Relaxed structures: Fm-3m NbN(100) on P63/mmc GaS(0001)

8 cells of NbN(100) on 7 of GaS(0001), with [01-1] along [1-100]; the film is strained by +0.5% and −0.5% in the plane and +0.3% along its normal. The learned potential PET-MAD placed the film on the substrate, for up to three pairs of terminations. DFT then relaxed up to 6 Å on each side of the interface, with the rest of the substrate held and the rest of the film rigid, and the same atoms of each slab alone.

The interface (42 Ga, 48 N, 48 Nb and 42 S atoms), relaxed in r2SCAN+rVV10:
180
Lattice="0 6.198 0 -12.5244 -3.099 0 0 0 48" pbc="T T F"
S -8.946 -1.03 7.031
S -5.367 -1.03 7.031
S -10.735 2.069 7.031
S -7.157 2.069 7.031
S -3.578 2.069 7.031
S 0 2.069 7.031
S -1.789 5.168 7.031
Ga -10.735 -2.063 8.112
Ga -8.946 1.036 8.112
Ga -5.368 1.036 8.112
Ga -1.789 1.036 8.112
Ga -7.157 4.135 8.112
Ga -3.579 4.135 8.112
Ga 0 4.135 8.112
Ga -10.733 -2.067 10.557
Ga -12.522 1.032 10.557
Ga -8.944 1.032 10.557
Ga -5.366 1.032 10.557
Ga -1.787 1.032 10.557
Ga -7.155 4.131 10.557
Ga -3.576 4.131 10.557
S -8.946 -1.033 11.633
S -5.368 -1.033 11.633
S -10.735 2.066 11.633
S -7.157 2.066 11.633
S -3.578 2.066 11.633
S 0 2.066 11.633
S -1.789 5.165 11.633
S -10.735 -2.066 14.785
S -8.946 1.033 14.785
S -5.368 1.033 14.785
S -1.789 1.033 14.785
S -7.157 4.132 14.785
S -3.578 4.132 14.785
S 0 4.132 14.785
Ga -8.946 -1.033 15.858
Ga -5.368 -1.033 15.858
Ga -10.735 2.066 15.858
Ga -7.157 2.066 15.858
Ga -3.578 2.066 15.858
Ga 0 2.066 15.858
Ga -1.789 5.165 15.858
Ga -8.946 -1.033 18.295
Ga -5.368 -1.033 18.295
Ga -10.735 2.066 18.295
Ga -7.157 2.066 18.295
Ga -3.578 2.066 18.295
Ga 0 2.066 18.295
Ga -1.789 5.165 18.295
S -10.735 -2.066 19.369
S -8.946 1.033 19.369
S -5.368 1.033 19.369
S -1.789 1.033 19.369
S -7.157 4.132 19.369
S -3.578 4.132 19.369
S 0 4.132 19.369
S -8.946 -1.033 22.52
S -5.368 -1.033 22.52
S -10.735 2.066 22.52
S -7.157 2.066 22.52
S -3.578 2.066 22.52
S 0 2.066 22.52
S -1.789 5.165 22.52
Ga -10.742 -2.067 23.593
Ga -12.513 1.032 23.581
Ga -8.945 1.04 23.575
Ga -5.378 1.03 23.587
Ga -1.795 1.034 23.581
Ga -7.151 4.13 23.593
Ga -3.572 4.133 23.579
Ga -10.78 -2.035 26.032
Ga -12.477 1.046 26.007
Ga -5.418 1.039 26.017
Ga -8.943 1.069 25.988
Ga -1.842 1.06 26.008
Ga -7.118 4.152 26.033
Ga -3.533 4.157 26.009
S -8.942 -0.993 27.055
S -5.272 -1.003 27.143
S -10.698 2.092 27.135
S -3.668 2.099 27.108
S -0.107 2.106 27.141
S -1.703 5.197 27.094
S -7.197 2.087 27.151
N -2.709 0.536 29.638
N -2.642 3.633 29.64
N -12.045 -2.639 29.705
N -8.983 0.56 29.703
N -8.918 3.623 29.668
N -12.039 0.563 29.841
N -5.839 0.568 29.821
N -5.866 3.596 29.793
Nb -1.288 5.215 29.844
Nb -4.383 -1.053 29.911
Nb -0.963 2.045 29.879
Nb -10.466 2.123 29.902
Nb -7.402 2.089 29.922
Nb -4.083 2.115 29.854
Nb -10.432 -1.062 29.966
Nb -7.49 -0.975 29.969
Nb -2.597 0.647 31.841
Nb -2.795 3.722 31.822
Nb -12.133 -2.429 31.881
Nb -8.928 0.66 31.944
Nb -8.934 3.466 31.927
Nb -12.097 0.4 31.981
Nb -5.827 0.43 31.978
N -10.654 2.079 32.039
N -4.288 2.086 32.022
Nb -5.716 3.784 31.959
N -1.105 5.191 31.998
N -7.474 -1.051 32.05
N -10.404 -1.014 32.053
N -4.137 -0.856 32.095
N -7.216 2.12 32.065
N -1.228 2.199 32.072
N -12.182 -2.678 34.124
N -2.606 3.541 34.093
N -12.053 0.595 34.206
N -9.101 0.551 34.184
N -5.641 0.575 34.21
N -2.685 0.576 34.162
N -8.855 3.69 34.188
N -5.903 3.68 34.2
Nb -10.609 -1.109 34.268
Nb -7.367 -0.801 34.25
Nb -7.383 1.971 34.292
Nb -1.01 2.02 34.317
Nb -10.507 2.249 34.29
Nb -4.236 2.237 34.277
Nb -4.16 5.093 34.315
Nb -1.241 5.097 34.304
Nb -12.069 -2.512 36.417
N -10.504 -0.963 36.417
N -7.372 -0.963 36.417
N -4.241 -0.963 36.417
Nb -12.069 0.587 36.417
Nb -8.938 0.587 36.417
Nb -5.807 0.587 36.417
Nb -2.676 0.587 36.417
N -10.504 2.136 36.417
N -7.372 2.136 36.417
N -4.241 2.136 36.417
N -1.11 2.136 36.417
Nb -8.938 3.686 36.417
Nb -5.807 3.686 36.417
Nb -2.676 3.686 36.417
N -1.11 5.235 36.417
N -12.068 -2.511 38.581
N -12.068 0.588 38.581
N -8.937 0.588 38.581
N -5.806 0.588 38.581
N -2.675 0.588 38.581
N -8.937 3.687 38.581
N -5.806 3.687 38.581
N -2.675 3.687 38.581
Nb -10.503 -0.962 38.769
Nb -7.372 -0.962 38.769
Nb -4.241 -0.962 38.769
Nb -10.503 2.137 38.769
Nb -7.372 2.137 38.769
Nb -4.241 2.137 38.769
Nb -1.109 2.137 38.769
Nb -1.109 5.236 38.769
Nb -12.064 -2.512 40.692
Nb -12.064 0.587 40.692
Nb -8.933 0.587 40.692
Nb -5.802 0.587 40.692
Nb -2.671 0.587 40.692
Nb -8.933 3.686 40.692
Nb -5.802 3.686 40.692
Nb -2.671 3.686 40.692
N -10.496 -0.961 40.966
N -7.365 -0.961 40.966
N -4.234 -0.961 40.966
N -10.496 2.138 40.966
N -7.365 2.138 40.966
N -4.234 2.138 40.966
N -1.103 2.138 40.966
N -1.103 5.237 40.966

The strained slab of Fm-3m NbN(100) alone (48 N and 48 Nb atoms), relaxed in r2SCAN+rVV10:
96
Lattice="0 6.198 0 -12.5244 -3.099 0 0 0 25.6" pbc="T T F"
N -5.939 0.65 7.023
N -12.235 -2.429 7.146
N -2.866 0.616 7.127
N -9.117 0.682 7.103
N -6.008 3.753 7.077
N -2.851 3.761 7.106
N -12.261 0.608 7.152
N -9.083 3.727 7.211
Nb -4.444 -0.911 7.392
Nb -7.533 -0.841 7.42
Nb -7.488 2.152 7.409
Nb -4.42 2.206 7.431
Nb -10.636 -0.899 7.466
Nb -10.732 2.164 7.457
Nb -1.333 2.171 7.454
Nb -1.254 5.286 7.459
Nb -6.066 0.557 9.329
Nb -9.074 0.523 9.433
Nb -12.221 0.835 9.425
Nb -2.775 0.751 9.41
Nb -2.922 3.628 9.403
Nb -5.871 3.672 9.386
Nb -9.16 3.863 9.411
Nb -12.261 -2.546 9.466
N -7.474 -1.034 9.539
N -10.814 -0.873 9.545
N -4.372 -0.88 9.47
N -10.534 2.196 9.544
N -7.577 2.199 9.482
N -1.168 2.252 9.543
N -4.467 2.048 9.561
N -1.422 5.265 9.55
N -6.024 0.471 11.575
N -9.008 3.62 11.635
N -3.001 3.701 11.634
N -5.965 3.773 11.645
N -12.351 -2.411 11.682
N -12.117 0.673 11.663
N -9.131 0.688 11.661
N -2.789 0.699 11.656
Nb -10.588 -0.996 11.755
Nb -7.668 -0.96 11.792
Nb -4.362 -0.842 11.791
Nb -7.387 2.096 11.783
Nb -4.555 2.07 11.802
Nb -10.686 2.349 11.764
Nb -1.288 2.397 11.776
Nb -1.336 5.191 11.775
Nb -12.221 -2.435 13.9
N -10.656 -0.885 13.9
N -7.525 -0.885 13.9
N -4.394 -0.885 13.9
Nb -12.221 0.664 13.9
Nb -9.09 0.664 13.9
Nb -5.959 0.664 13.9
Nb -2.828 0.664 13.9
N -10.656 2.214 13.9
N -7.525 2.214 13.9
N -4.394 2.214 13.9
N -1.263 2.214 13.9
Nb -9.09 3.763 13.9
Nb -5.959 3.763 13.9
Nb -2.828 3.763 13.9
N -1.263 5.312 13.9
N -12.22 -2.434 16.064
N -12.22 0.665 16.064
N -9.089 0.665 16.064
N -5.958 0.665 16.064
N -2.827 0.665 16.064
N -9.089 3.764 16.064
N -5.958 3.764 16.064
N -2.827 3.764 16.064
Nb -10.655 -0.885 16.252
Nb -7.524 -0.885 16.252
Nb -4.393 -0.885 16.252
Nb -10.655 2.214 16.252
Nb -7.524 2.214 16.252
Nb -4.393 2.214 16.252
Nb -1.262 2.214 16.252
Nb -1.262 5.313 16.252
Nb -12.216 -2.435 18.174
Nb -12.216 0.664 18.174
Nb -9.085 0.664 18.174
Nb -5.954 0.664 18.174
Nb -2.823 0.664 18.174
Nb -9.085 3.763 18.174
Nb -5.954 3.763 18.174
Nb -2.823 3.763 18.174
N -10.648 -0.884 18.449
N -7.517 -0.884 18.449
N -4.386 -0.884 18.449
N -10.648 2.215 18.449
N -7.517 2.215 18.449
N -4.386 2.215 18.449
N -1.255 2.215 18.449
N -1.255 5.314 18.449
